Relaxed structures: amorphous SiO2/HfO2 with an oxide layer of 50% Tc and 50% Zr

Each slab has the added oxide between SiO2 below and HfO2 above. Learned potentials melted, quenched and relaxed it. DFT then relaxed only its middle, for up to 12 steps.

A slab (Hf24O118Si24Tc4Zr4), relaxed in r2SCAN:
174
Lattice="10.5 0 0 0 10.5 0 0 0 31" pbc="T T F"
O 7.008 1.477 5.413
O 7.602 4.289 5.446
O 7.91 9.407 5.498
O 3.692 1.853 5.613
O 3.615 4.779 5.713
O 8.846 6.849 5.671
O 2.352 7.379 5.788
O 5.194 10.15 5.817
O 0.074 8.82 6.021
O 2.514 9.981 6.115
Si 6.789 10.482 6.057
Si 7.038 2.917 6.183
Si 9.007 8.393 6.224
Si 7.943 5.652 6.318
Si 3.836 0.393 6.367
Si 3.943 3.288 6.367
Si 2.973 6.073 6.536
Si 1.629 8.667 6.509
O 6.534 6.389 6.63
O 5.534 3.272 6.723
O 8.116 2.613 7.349
O 1.665 5.462 7.287
O 4.109 6.675 7.542
O 2.869 3.189 7.597
O 8.678 5.124 7.682
O 6.96 10.434 7.678
O 8.649 8.45 7.822
O 0.127 3.354 7.901
O 3.984 0.674 7.972
Si 5.672 6.67 7.962
Si 1.584 4.051 8.065
O 1.655 8.47 8.135
Si 9.042 3.619 8.196
Si 7.398 9.168 8.598
O 6.181 8.06 8.657
O 5.913 5.393 8.93
O 0.145 0.291 9.288
Si 1.241 9.523 9.389
Si 3.89 0.545 9.564
O 9.029 2.749 9.585
O 1.667 4.404 9.675
O 2.612 10.152 9.913
O 7.977 9.503 10.043
Si 10.029 1.585 10.191
O 5.197 10.283 10.198
O 3.718 1.973 10.312
Si 5.983 5.053 10.506
O 0.8 8.553 10.594
O 5.635 3.505 10.826
O 0.794 2.305 10.903
O 7.513 5.218 10.937
Si 0.971 3.923 11.071
O 9.397 6.924 11.113
O 5.032 6.171 11.215
O 9.049 1.005 11.34
O 9.974 4.474 11.313
Si 8.326 10.095 11.506
Si 4.609 2.482 11.584
Si 8.862 5.532 11.725
Si 10.309 8.063 11.723
Si 5.434 10.126 11.816
O 4.779 8.709 12.289
O 9.383 9.203 12.344
O 6.962 10.084 12.317
O 4.951 1.076 12.365
O 1.749 4.448 12.374
Si 4.924 7.103 12.556
O 4.052 3.363 12.796
O 0.677 7.515 13.037
O 8.615 5.687 13.322
O 6.97 3.751 13.366
O 3.621 6.568 13.35
O 6.324 6.778 13.352
Zr 3.082 4.702 13.792
Tc 6.913 5.176 14.225
O 5.225 4.99 14.728
Tc 0.722 7.216 14.814
O 0.341 2.818 14.932
O 1.435 5.675 15.072
O 5.641 2.248 15.215
O 1.678 8.359 15.541
O 9.706 7.267 15.574
O 3.189 3.543 15.677
O 7.719 4.937 15.767
O 9.476 0.517 15.861
O 1.786 0.69 15.86
Tc 0.362 1.56 16.059
O 6.862 7.549 16.162
O 6.675 10.214 16.257
Tc 4.72 3.009 16.369
Si 6.118 8.809 16.844
O 5.591 4.284 17.17
O 7.845 2.242 17.43
Zr 8.403 7.295 17.549
O 4.66 8.883 17.491
Zr 8.056 0.265 17.574
O 4.473 1.886 17.642
O 0.227 2.173 17.691
O 9.458 5.52 17.816
O 9.543 9.006 17.78
Zr 7.807 4.173 17.865
O 7.002 8.791 18.314
O 6.92 6.032 18.63
O 6.408 0.464 19.342
O 1.118 7.272 19.425
O 9.018 0.41 19.512
O 6.452 3.614 19.484
Hf 5.087 9.159 19.485
O 1.035 0.254 19.56
O 3.87 0.295 19.608
O 9.028 3.712 19.555
O 1.063 3.83 19.576
O 3.929 3.807 19.561
O 4.238 7.204 19.603
O 9.072 7.297 19.642
Hf 10.431 9.009 19.745
Hf 5.224 5.413 19.755
Hf 10.452 5.55 19.791
Hf 0.016 2.043 19.861
Hf 5.101 1.999 19.862
O 6.628 8.882 20.947
Hf 7.712 0.239 21.042
Hf 2.622 7.283 20.998
Hf 2.488 0.212 21.077
Hf 7.76 3.685 21.132
Hf 2.527 3.83 21.061
Hf 7.784 7.234 21.147
O 6.619 5.551 21.242
O 1.43 2.034 21.304
O 1.444 5.595 21.285
O 1.414 8.956 21.263
O 6.603 1.97 21.365
O 3.933 9.026 21.444
O 3.931 2.046 21.516
O 9.179 2.029 21.508
O 3.963 5.494 21.501
O 9.2 5.485 21.486
O 9.169 9.078 21.474
O 2.803 0.278 23.174
O 8.053 0.261 23.174
O 2.804 3.772 23.168
O 8.053 3.762 23.168
O 2.803 7.28 23.171
O 8.053 7.265 23.172
O 0.082 0.271 23.37
O 5.332 0.269 23.367
O 0.082 3.769 23.37
O 5.332 3.769 23.364
O 0.08 7.274 23.371
O 5.332 7.272 23.366
Hf 4.22 5.521 23.649
Hf 4.217 2.02 23.653
Hf 9.468 2.018 23.655
Hf 9.47 5.518 23.655
Hf 4.216 9.021 23.656
Hf 9.466 9.021 23.658
Hf 1.553 0.274 24.761
Hf 6.802 0.264 24.758
Hf 1.558 3.772 24.756
Hf 6.805 3.764 24.754
Hf 1.555 7.275 24.758
Hf 6.803 7.265 24.757
O 2.851 2.027 25.13
O 8.097 2.013 25.126
O 2.853 5.524 25.122
O 8.102 5.509 25.127
O 2.848 9.025 25.131
O 8.097 9.01 25.132
O 0.407 2.023 25.186
O 5.656 2.017 25.181
O 0.413 5.523 25.181
O 5.66 5.518 25.178
O 0.406 9.026 25.187
O 5.655 9.017 25.184

A slab (Hf24O118Si24Tc4Zr4), relaxed in r2SCAN:
174
Lattice="10.5 0 0 0 10.5 0 0 0 31" pbc="T T F"
O 0.666 5.363 5.271
O 9.705 2.914 5.353
O 2.442 7.147 5.64
O 4.953 0.424 5.711
O 10.183 0.298 5.78
O 7.594 1.298 5.791
O 0.193 8.203 5.877
O 2.316 9.972 5.877
Si 9.18 1.547 6.129
Si 10.303 4.247 6.086
O 4.221 5.457 6.119
Si 0.956 6.766 6.094
O 5.508 2.968 6.246
O 4.506 8.368 6.339
Si 0.749 9.684 6.343
Si 6.073 1.426 6.393
O 6.653 5.391 6.384
Si 3.874 9.891 6.414
O 9.153 5.271 6.545
Si 3.725 6.947 6.576
Si 5.353 4.503 6.763
O 0.578 3.699 7.407
Si 7.882 5.614 7.389
O 9.308 1.839 7.728
O 0.909 6.389 7.693
O 6.154 0.969 7.959
O 7.91 7.113 8.04
O 0.769 9.697 7.976
O 3.804 10.355 7.978
O 3.369 6.848 8.173
O 5.13 4.514 8.384
Si 10.492 2.656 8.503
O 7.689 4.542 8.611
Si 4.909 0.551 8.928
O 1.204 1.643 8.881
Si 2.011 6.292 8.879
Si 0.99 0.086 9.303
Si 6.316 4.748 9.47
O 4.394 1.924 9.612
O 2.248 4.829 9.595
Si 7.745 7.18 9.654
O 9.867 3.345 9.819
O 6.418 6.279 10.03
O 1.523 7.244 10.1
O 10.158 0.063 10.245
O 5.287 10.079 10.167
O 9.067 6.47 10.282
O 7.661 8.633 10.35
O 2.203 10.098 10.267
O 6.152 3.698 10.661
Si 4.948 2.654 10.952
Si 2.419 4.397 11.18
Si 10.008 3.41 11.435
O 3.681 3.466 11.509
O 1.082 3.66 11.708
Si 1.628 7.039 11.713
Si 10.021 0.419 11.828
Si 5.258 10.437 11.761
O 5.606 1.525 11.92
Si 9.222 6.256 11.881
Si 2.288 9.91 11.886
O 2.609 5.789 11.998
Si 7.761 8.818 11.976
O 9.578 1.967 12.054
O 9.127 4.632 12.096
O 0.179 6.736 12.356
O 2.191 8.379 12.357
O 8.913 9.883 12.4
O 3.759 10.35 12.373
O 0.999 0.204 12.511
O 6.332 9.437 12.47
O 8.129 7.306 12.556
O 2.567 3.757 14.185
O 5.63 3.769 14.44
O 2.492 6.312 15.086
O 8.003 2.996 15.479
Tc 2.362 4.709 15.544
O 4.537 8.777 15.526
O 6.798 10.308 15.484
Tc 6.505 3.627 15.857
O 0.767 4.371 16.188
O 1.36 8.858 16.427
Tc 5.866 9.267 16.415
O 2.814 1.227 16.544
O 10.337 1.725 16.628
O 6.74 5.224 16.578
O 9.544 7.1 16.63
O 3.634 4.262 16.704
Zr 1.081 0.207 16.908
O 6.804 7.877 16.939
O 5.701 2.553 17.001
Hf 8.117 6.418 17.664
Zr 3.707 2.34 17.823
Hf 10.461 3.217 17.84
Hf 0.492 7.729 17.799
O 5.355 10.073 17.873
O 8.949 4.59 18.066
O 1.664 6.135 18.187
O 10.087 9.771 18.245
O 1.914 3.167 18.456
O 2.124 0.147 18.752
O 9.647 6.879 19.336
O 9.925 1.963 19.39
O 4.372 1.352 19.475
Hf 2.289 5 19.627
O 7.17 6.282 19.608
O 7.314 1.003 19.694
O 4.059 3.791 19.7
O 4.038 6.268 19.762
O 1.109 8.472 19.768
O 7.369 9.014 19.821
Zr 9.048 10.396 19.921
O 7.242 3.769 20.018
O 3.789 9.048 20.014
O 0.314 4.291 20.059
Zr 5.673 10.265 20.073
Hf 8.92 4.954 20.179
Hf 5.616 5.033 20.281
Tc 2.122 9.965 20.356
O 0.586 0.312 20.831
Hf 0.172 2.435 21.267
Hf 3.99 2.365 21.287
O 1.966 6.252 21.272
Hf 0.236 7.394 21.348
Hf 7.379 7.636 21.311
Hf 7.34 2.228 21.363
Hf 3.851 7.48 21.356
O 2.908 0.589 21.452
O 9.21 8.868 21.645
O 5.643 1.086 21.658
O 8.985 1.125 21.655
O 2.12 3.227 21.652
O 9 6.297 21.71
O 5.657 6.383 21.727
O 9.071 3.619 21.822
O 5.625 8.868 21.754
O 5.518 3.665 21.851
O 2.074 8.717 21.908
O 0.345 2.434 23.491
O 3.848 2.432 23.487
O 7.347 2.436 23.486
O 0.354 7.685 23.473
O 3.848 7.683 23.484
O 7.347 7.685 23.477
O 0.353 4.96 23.676
O 3.851 4.959 23.677
O 7.351 4.963 23.674
O 0.352 10.215 23.67
O 3.853 10.211 23.683
O 7.35 10.213 23.677
Hf 2.102 3.844 23.97
Hf 5.601 3.846 23.965
Hf 9.1 3.848 23.971
Hf 2.1 9.097 23.962
Hf 5.601 9.098 23.967
Hf 9.101 9.1 23.956
Hf 0.35 1.179 25.071
Hf 3.852 1.183 25.072
Hf 7.351 1.184 25.07
Hf 0.354 6.437 25.059
Hf 3.852 6.43 25.067
Hf 7.352 6.435 25.062
O 2.1 2.476 25.446
O 5.599 2.477 25.441
O 9.094 2.48 25.448
O 2.095 7.729 25.437
O 5.604 7.726 25.439
O 9.102 7.731 25.427
O 2.097 0.034 25.491
O 5.604 0.034 25.498
O 9.103 0.036 25.488
O 2.103 5.286 25.492
O 5.602 5.284 25.49
O 9.103 5.291 25.49

A slab (Hf24O118Si24Tc4Zr4), relaxed in r2SCAN:
174
Lattice="10.5 0 0 0 10.5 0 0 0 31" pbc="T T F"
O 9.567 7.525 5.275
O 6.724 8.22 5.254
O 1.742 6.793 5.731
O 4.538 7.1 5.775
Si 8.147 7.855 6.043
Si 5.357 8.448 6.192
Si 0.199 6.823 6.253
O 7.968 3.675 6.424
O 10.166 5.298 6.503
Si 3.17 6.574 6.503
O 4.016 9.436 6.534
O 6.979 1.038 6.716
O 5.403 3.307 6.704
O 3.407 5.007 6.755
O 8.493 9.266 6.825
O 7.877 6.436 6.888
Si 6.842 2.643 7.051
Si 8.683 5.002 7.109
O 6.141 8.973 7.549
Si 7.304 10.127 7.537
Si 4.506 4.257 7.67
O 0.11 7.643 7.655
O 3.148 7.397 7.908
Si 3.329 9.028 7.982
O 1.824 9.548 8.232
O 5.345 5.358 8.584
O 6.963 2.756 8.661
O 3.683 3.305 8.681
O 8.854 4.557 8.682
Si 0.592 8.653 8.819
O 7.638 0.006 9.063
O 9.391 1.949 9.309
O 4.172 9.455 9.298
O 10.077 9.801 9.302
O 1.229 3.084 9.411
Si 8.379 3.207 9.399
Si 9.025 0.434 9.75
Si 2.683 2.797 9.943
Si 5.599 5.81 10.128
O 0.972 7.793 10.146
O 7.121 6.186 10.518
O 4.63 7.069 10.482
O 2.854 1.235 10.559
Si 4.444 8.661 10.654
O 8.28 3.815 10.893
O 9.507 6.441 11.12
O 5.35 4.591 11.171
O 8.67 0.594 11.303
Si 8.299 5.396 11.332
O 3.001 3.63 11.352
O 5.739 9.282 11.401
Si 0.329 7.26 11.533
O 3.135 9.123 11.523
Si 2.917 0.236 11.844
Si 4.21 4.192 12.222
O 1.24 6.146 12.284
O 0.081 8.513 12.561
O 4.277 0.581 12.71
O 1.571 0.237 12.761
Si 8.325 0.937 12.827
Si 5.529 10.035 12.831
O 8.224 5.179 12.951
O 3.753 5.63 12.976
O 6.922 0.229 13.213
O 8.196 2.482 13.298
Si 0.38 9.852 13.447
O 4.729 3.313 13.461
Si 2.163 5.828 13.544
O 9.57 0.29 13.598
O 5.108 8.877 13.893
Si 8.396 3.938 13.992
O 1.847 4.529 14.44
O 2.481 7.191 14.365
Hf 4.428 7.191 14.555
O 9.752 3.95 14.855
O 7.152 4.232 15.033
O 6.582 6.847 14.982
O 0.63 9.585 15.032
Hf 5.371 3.602 15.305
O 6.188 1.526 15.407
O 4.402 5.341 15.788
Zr 0.814 3.873 16.088
O 8.472 10.449 16.078
O 9.074 6.393 16.332
Tc 7.392 6.751 16.499
O 4.153 7.735 16.474
O 5.061 10.034 16.605
Tc 7.324 1.111 16.66
O 1.408 6.064 16.666
O 0.42 1.912 16.79
Zr 0.189 10.33 16.814
O 8.286 2.507 16.928
O 2.403 10.117 16.928
O 7.399 8.288 17.14
O 5.586 3.169 17.259
Hf 3.24 5.968 17.399
Tc 3.839 9.388 17.541
O 2.632 3.968 17.565
O 10.086 4.361 17.737
O 6.689 5.715 17.721
O 10.498 8.506 17.858
Hf 10.462 6.377 18.009
O 6.648 0.662 18.143
O 9.506 0.444 18.525
O 2.912 7.908 18.467
Hf 9.646 2.486 18.649
O 5.555 8.412 18.714
Hf 5.928 3.948 18.921
O 3.919 10.319 19.143
O 4.348 5.367 19.212
O 1.427 5.586 19.338
O 7.826 3.459 19.406
O 1.007 2.578 19.461
O 4.469 2.747 19.64
Zr 2.619 3.72 19.639
O 1.198 10.281 19.62
O 9.668 6.936 19.814
Hf 9.929 9.123 19.834
O 7.848 9.149 19.885
Tc 6.225 8.64 20.278
Hf 2.625 8.917 20.277
O 9.509 2.091 20.791
O 4.226 7.887 20.905
O 6.559 7.088 20.969
O 1.054 8.003 20.952
Zr 0.9 1.174 21.115
Hf 4.448 1.29 21.127
Hf 0.583 6.05 21.118
Hf 4.621 5.98 21.209
O 2.684 2.326 21.306
O 6.285 2.015 21.377
Hf 7.917 3.078 21.41
O 5.79 9.971 21.408
O 6.159 4.669 21.498
O 2.724 5.129 21.502
O 9.973 10.132 21.592
O 9.685 4.73 21.663
O 2.838 10.337 21.675
O 0.968 0.989 23.285
O 4.48 0.99 23.282
O 7.973 0.996 23.282
O 0.977 6.238 23.277
O 4.472 6.241 23.28
O 7.972 6.243 23.277
O 0.974 3.709 23.474
O 4.473 3.711 23.47
O 7.973 3.716 23.477
O 0.971 8.961 23.475
O 4.473 8.963 23.479
O 7.972 8.966 23.474
Hf 2.723 4.827 23.761
Hf 6.222 4.83 23.76
Hf 9.725 4.827 23.76
Hf 2.722 10.075 23.765
Hf 6.223 10.081 23.767
Hf 9.722 10.081 23.766
Hf 0.972 2.242 24.868
Hf 4.474 2.244 24.864
Hf 7.973 2.243 24.869
Hf 0.972 7.489 24.863
Hf 4.472 7.49 24.866
Hf 7.971 7.493 24.862
O 2.725 0.946 25.235
O 6.227 0.949 25.243
O 9.72 0.947 25.243
O 2.723 6.194 25.235
O 6.222 6.197 25.235
O 9.725 6.197 25.232
O 2.724 3.388 25.291
O 6.22 3.392 25.289
O 9.724 3.39 25.292
O 2.719 8.637 25.294
O 6.223 8.639 25.292
O 9.721 8.638 25.291

A slab (Hf24O118Si24Tc4Zr4), relaxed in r2SCAN:
174
Lattice="10.5 0 0 0 10.5 0 0 0 31" pbc="T T F"
O 8.241 4.316 5.415
O 5.349 4.508 5.548
O 0.232 5.026 5.535
O 10.277 2.437 5.937
O 2.716 5.594 5.949
O 0.695 7.567 6.005
Si 9.689 3.949 6.121
Si 6.854 4.629 6.23
O 0.072 10.287 6.183
O 8.18 1.117 6.377
Si 1.188 6.043 6.352
O 2.595 9.152 6.364
Si 3.985 4.705 6.474
O 5.634 1.477 6.597
Si 9.772 1.103 6.735
O 3.477 3.138 6.712
O 6.851 6.189 6.74
Si 0.996 9.025 6.672
O 5.046 8.304 7.176
Si 7.044 1.832 7.292
Si 4.295 1.884 7.409
O 6.988 3.467 7.382
Si 3.743 9.258 7.513
O 3.729 0.395 7.727
O 9.613 4.097 7.748
O 4.532 5.652 7.724
Si 5.669 6.847 7.679
O 0.929 5.877 7.963
O 0.747 9.041 8.282
O 9.845 1.242 8.387
O 7.288 1.22 8.788
O 4.702 2.615 8.794
Si 10.188 5.199 8.787
O 3.22 8.6 8.906
O 8.946 6.193 9.071
O 6.398 7.083 9.104
Si 8.718 1.101 9.54
Si 1.747 8.588 9.478
O 4.463 5.022 10.049
Si 4.158 3.436 10.097
O 0.229 4.467 10.125
O 1.635 7.106 10.181
O 2.558 3.304 10.252
Si 5.674 6.09 10.27
O 8.69 10.184 10.351
O 8.878 2.272 10.648
O 6.815 5.047 10.726
Si 8.943 6.823 10.702
O 7.729 7.892 10.846
O 1.517 9.372 10.908
O 5.675 9.563 10.951
Si 1.327 3.858 11.162
O 10.076 7.725 11.419
O 4.858 2.799 11.452
O 5.155 7.037 11.465
Tc 7.249 9.585 11.484
Si 1.159 7.891 11.556
O 7.095 0.94 11.948
O 8.872 5.684 11.887
Si 8.254 2.055 12.14
O 0.876 2.614 12.094
O 1.728 5.031 12.191
Si 7.47 4.958 12.201
O 7.645 3.448 12.678
O 1.889 7.478 12.918
O 3.888 0.501 12.954
Si 5.178 6.645 13.037
Tc 4.457 2.069 13.119
O 7.373 9.14 13.095
O 9.342 1.526 13.198
O 6.55 5.776 13.267
O 3.913 5.72 13.394
Si 2.315 5.948 13.374
Si 0.204 2.353 13.566
O 3.236 3.001 13.8
O 5.011 8.004 13.881
O 10.035 9.007 13.942
O 10.264 3.832 14.125
O 5.763 2.086 14.185
O 1.008 1.54 14.693
O 1.742 5.739 14.855
Si 5 8.091 15.497
Tc 9.89 9.016 15.587
Zr 0.14 4.889 15.698
O 8.53 2.778 15.775
O 8.844 10.414 15.872
O 5.923 6.866 15.997
O 0.067 7.332 16.006
O 5.571 9.536 15.959
O 3.514 7.889 16.139
O 8.292 8.205 16.437
O 0.89 9.67 16.382
O 6.372 4.291 16.561
Hf 1.437 1.632 16.669
O 1.044 3.579 16.734
O 3.45 1.681 16.897
Tc 7.367 2.973 16.945
O 6.467 1.504 16.974
O 9.002 5.2 17.072
Zr 1.851 7.898 17.146
Zr 7.144 9.832 17.107
Hf 7.347 6.495 17.3
O 10.131 1.248 17.543
O 6.368 8.338 18.285
O 0.96 6.551 18.465
O 8.012 3.117 18.641
O 2.546 9.107 18.562
O 1.926 1.054 18.8
Hf 3.868 1.718 18.786
O 6.208 5.775 18.806
O 7.994 0.072 18.875
O 2.931 3.602 19.025
O 8.539 6.864 19.019
Hf 9.887 5.372 19.143
O 3.573 6.749 19.077
Hf 4.46 8.614 19.244
Hf 9.491 1.574 19.313
O 5.117 0.09 19.352
O 5.423 3.055 19.402
O 10.426 3.393 19.367
Hf 4.415 4.94 19.577
Hf 1.83 7 20.447
Hf 1.622 3.303 20.541
Zr 7.111 6.853 20.498
O 0.661 8.604 20.486
Hf 1.721 10.281 20.459
Hf 6.984 3.538 20.587
Hf 6.96 10.114 20.561
O 0.643 5.347 20.713
O 0.308 1.263 20.776
O 8.4 5.012 20.814
O 5.731 8.385 20.775
O 7.906 1.637 20.924
O 3.052 1.65 20.958
O 8.212 8.645 21.007
O 3.194 8.697 20.972
O 3.073 5.069 21.059
O 5.777 5.102 21.098
O 1.918 3.361 22.638
O 7.167 3.355 22.639
O 1.917 6.856 22.638
O 7.166 6.859 22.638
O 1.916 10.355 22.637
O 7.166 10.357 22.639
O 4.446 3.356 22.836
O 9.697 3.356 22.834
O 4.445 6.858 22.833
O 9.695 6.852 22.835
O 4.446 10.357 22.835
O 9.693 10.355 22.834
Hf 3.334 1.606 23.119
Hf 8.582 1.606 23.12
Hf 3.332 5.107 23.121
Hf 8.582 5.104 23.121
Hf 3.332 8.607 23.12
Hf 8.581 8.603 23.12
Hf 0.67 3.355 24.224
Hf 5.919 3.356 24.225
Hf 0.669 6.853 24.224
Hf 5.918 6.856 24.223
Hf 0.668 10.354 24.221
Hf 5.92 10.356 24.225
O 1.966 1.607 24.59
O 4.774 1.606 24.65
O 7.216 1.609 24.596
O 10.024 1.606 24.647
O 1.965 5.109 24.596
O 4.772 5.108 24.648
O 7.213 5.107 24.593
O 1.966 8.606 24.595
O 4.775 8.608 24.647
O 7.217 8.606 24.596
O 10.025 8.604 24.645
O 10.023 5.104 24.651

A slab (Hf24O118Si24Tc4Zr4), relaxed in r2SCAN:
174
Lattice="10.5 0 0 0 10.5 0 0 0 31" pbc="T T F"
O 6.974 1.133 5.349
O 4.211 0.313 5.53
O 9.504 0.503 5.54
O 8.792 3.213 5.539
O 1.548 0.157 5.574
Si 8.408 1.641 5.938
O 10.424 8.464 6.067
Si 5.689 0.572 6.2
Si 2.854 0.858 6.246
O 9.564 5.928 6.188
Si 0.152 10.073 6.233
O 3.076 2.492 6.321
Si 8.686 4.574 6.484
O 7.142 5.053 6.466
O 6.045 9.573 6.694
Si 9.586 7.378 6.965
O 4.683 4.481 7.083
O 8.088 7.968 7.064
O 5.433 1.809 7.237
Si 4.251 2.934 7.382
Si 5.97 5.375 7.53
O 8.391 1.663 7.573
O 5.741 6.997 7.609
Si 6.633 8.383 7.607
O 2.651 0.529 7.856
O 0.504 2.255 7.911
O 0.215 10.229 7.868
O 9.149 4.119 7.978
Si 9.465 2.589 8.375
Si 1.196 0.878 8.49
O 10.138 7.206 8.498
O 3.826 2.789 8.922
O 6.43 4.784 8.966
O 6.766 9.087 9.049
O 1.795 1.226 9.941
O 9.518 2.194 9.97
Si 0.107 7.326 10.003
Si 2.852 2.447 10.163
O 1.357 6.306 10.165
O 1.887 3.702 10.43
O 0.576 8.83 10.39
Si 6.117 9.318 10.537
O 6.261 2.929 10.626
Si 6.449 4.52 10.576
O 5.813 0.398 10.673
O 4.661 8.631 10.916
O 9.391 6.928 10.989
O 7.908 4.842 11.166
Si 1.487 5.058 11.18
Si 9.726 1.474 11.417
Si 5.464 1.786 11.4
O 3.847 2.08 11.389
O 5.277 5.244 11.488
O 8.494 0.461 11.584
O 7.248 8.761 11.581
O 0.534 0.561 11.834
O 0.067 4.888 11.923
Si 9.104 5.63 11.927
Si 0.743 9.452 11.886
O 2.66 5.375 12.211
Si 3.895 8.653 12.383
O 2.254 8.986 12.37
Si 8.339 9.597 12.467
O 9.737 2.59 12.581
Si 4.187 5.588 12.671
O 9.868 9 12.719
O 5.922 1.825 12.948
O 4.226 7.186 13.05
O 4.628 9.778 13.294
O 8.693 5.868 13.453
O 7.574 9.966 13.84
Si 10.469 2.655 14.013
O 1.577 2.855 14.038
O 4.304 4.587 13.961
Hf 5.882 0.428 14.281
O 10.032 1.151 14.673
O 9.748 3.727 14.945
Zr 3.261 3.215 15.038
O 6.952 7.019 14.979
O 4.282 1.534 15.268
Zr 8.521 5.193 15.373
O 7.513 1.337 15.909
O 5.454 9.529 15.885
Tc 5.981 7.867 16.107
Tc 9.175 0.595 16.18
O 8.79 9.4 16.171
O 4.612 6.964 16.351
O 2.29 2.341 16.737
O 9.591 5.986 16.745
O 4.166 4.335 16.822
O 2.183 6.811 16.835
O 0.228 0.356 17.07
O 7.637 4.285 17.069
Zr 3.681 0.824 17.234
O 9.341 2.224 17.279
O 2.612 9.503 17.3
O 6.907 7.892 17.559
O 0.132 8.514 17.557
O 5.451 1.275 17.725
Tc 1.756 7.97 17.952
O 8.238 0.231 18.131
Hf 7.314 2.105 18.112
Zr 0.798 2.039 18.191
Hf 8.672 8.825 18.426
Tc 4.482 4.703 18.502
Hf 9.088 5.025 18.461
O 0.278 3.816 18.842
O 5.244 6.2 18.826
O 2.782 1.458 19.087
O 5.542 3.469 19.113
O 0.907 6.832 19.163
O 8.496 6.837 19.257
O 3.009 8.152 19.337
O 3.058 4.64 19.39
O 8.188 3.454 19.457
O 7.097 8.997 19.9
O 10.439 1.409 20.013
O 6.83 1.417 20.074
O 9.982 9.017 20.059
O 9.883 5.193 20.72
Hf 6.84 7.069 20.764
O 6.603 5.188 20.85
Hf 10.324 7.079 20.872
Hf 10.278 3.3 20.989
Hf 3.23 1.487 21.051
Hf 6.778 3.286 21.111
O 4.544 10.385 21.082
Hf 3.296 8.74 21.21
Hf 6.674 10.361 21.253
O 1.973 10.375 21.368
Hf 10.356 10.418 21.404
O 5.095 7.762 21.624
O 4.958 2.473 21.697
O 1.573 2.579 21.691
O 1.552 7.676 21.723
O 8.585 2.703 21.815
O 8.499 7.474 21.774
O 8.506 0.073 21.903
O 3.288 3.829 23.347
O 6.8 3.827 23.35
O 3.292 9.076 23.342
O 6.8 9.076 23.344
O 10.295 9.077 23.343
O 10.296 3.829 23.35
O 3.291 1.3 23.542
O 6.796 1.299 23.539
O 10.293 1.3 23.544
O 3.294 6.548 23.543
O 6.792 6.547 23.538
O 10.292 6.548 23.543
Hf 1.542 2.416 23.834
Hf 5.043 2.413 23.826
Hf 8.545 2.417 23.831
Hf 1.542 7.663 23.824
Hf 5.044 7.663 23.827
Hf 8.543 7.665 23.825
Hf 3.292 5.077 24.934
Hf 6.793 5.079 24.933
Hf 10.292 5.078 24.936
Hf 3.292 10.324 24.929
Hf 6.795 10.328 24.929
Hf 10.293 10.325 24.93
O 1.545 3.781 25.31
O 5.04 3.782 25.298
O 8.548 3.783 25.308
O 1.545 9.028 25.299
O 5.044 9.031 25.297
O 8.546 9.031 25.3
O 1.542 0.971 25.36
O 5.044 0.972 25.352
O 8.543 0.974 25.358
O 1.541 6.224 25.357
O 5.044 6.225 25.36
O 8.539 6.226 25.357
